Relaxed point defects in CuGaS2O8 (C2/m)

Each is one defect in a periodic cell, named by the atoms that it adds and removes. Nearby atoms may have rearranged, and its site needn't be the most stable one. Unless it was free, the lattice is the bulk crystal's, which may come from another functional.

One O vacancy (Cu6Ga6O47S12), relaxed in HSE06:
71
Lattice="-5.6051 2.5573 7.8265 -5.6051 12.7866 7.8265 -6.6985 -5.1147 -7.7029" pbc="T T T"
O -7.708 -3.666 -5.083
Ga -7.452 -0.023 -3.792
O -5.219 -2.565 -3.314
O -9.312 0.029 -3.296
O -7.198 -1.495 -2.507
S -10.343 -0.011 -2.254
O -6.992 1.208 -2.321
O -9.814 0.146 -0.909
Cu -4.06 2.497 0.017
Cu -8.203 0.015 0.06
Cu -12.05 7.638 0.558
O -6.599 -0.136 1.031
O -2.461 2.418 1.003
O -6.613 5.039 1.036
O -10.739 2.642 1.126
S -6.083 0.042 2.376
O -5.359 1.331 2.438
S -1.956 2.557 2.356
S -6.082 5.189 2.379
O -9.531 6.389 2.441
S -10.393 7.625 2.352
O -9.38 1.293 2.542
S -10.183 2.535 2.461
O -13.516 1.277 2.573
O -5.134 4.088 2.644
O -13.505 6.404 2.561
O -9.27 3.673 2.684
O -13.307 4.021 2.75
O -3.007 2.525 3.377
O -7.125 5.197 3.41
O -11.197 2.505 3.517
O -11.22 7.603 3.609
Ga -8.985 -0.017 3.934
Ga -4.87 2.582 3.905
Ga -8.975 5.127 3.956
Ga -13.043 7.646 4.077
O -6.695 2.629 4.403
O -6.717 7.735 4.433
O -10.814 5.034 4.531
O -14.895 7.688 4.569
O -4.608 6.195 5.188
O -12.79 6.142 5.339
O -8.644 6.547 5.251
O -8.577 8.93 5.347
O -8.515 1.421 5.369
O -4.361 3.813 5.382
O -4.362 8.925 5.398
O -8.451 3.828 5.47
S -7.754 7.705 5.467
O -12.586 8.922 5.525
S -7.626 2.593 5.551
S -11.839 5.037 5.578
S -15.953 7.665 5.585
S -11.839 10.199 5.571
O -6.927 2.528 6.827
O -7.223 7.634 6.815
O -11.293 5.173 6.915
O -15.45 7.854 6.938
O -11.283 10.362 6.901
Cu -5.632 7.685 7.822
Cu -9.666 10.237 7.849
Cu -13.841 7.72 7.917
O -8.074 10.09 8.84
S -7.555 10.238 10.187
O -10.934 9.022 10.275
O -15.094 11.379 10.321
O -10.719 11.749 10.489
O -8.594 10.225 11.22
O -12.739 12.799 11.226
Ga -10.458 10.251 11.743
O -10.214 13.856 12.99
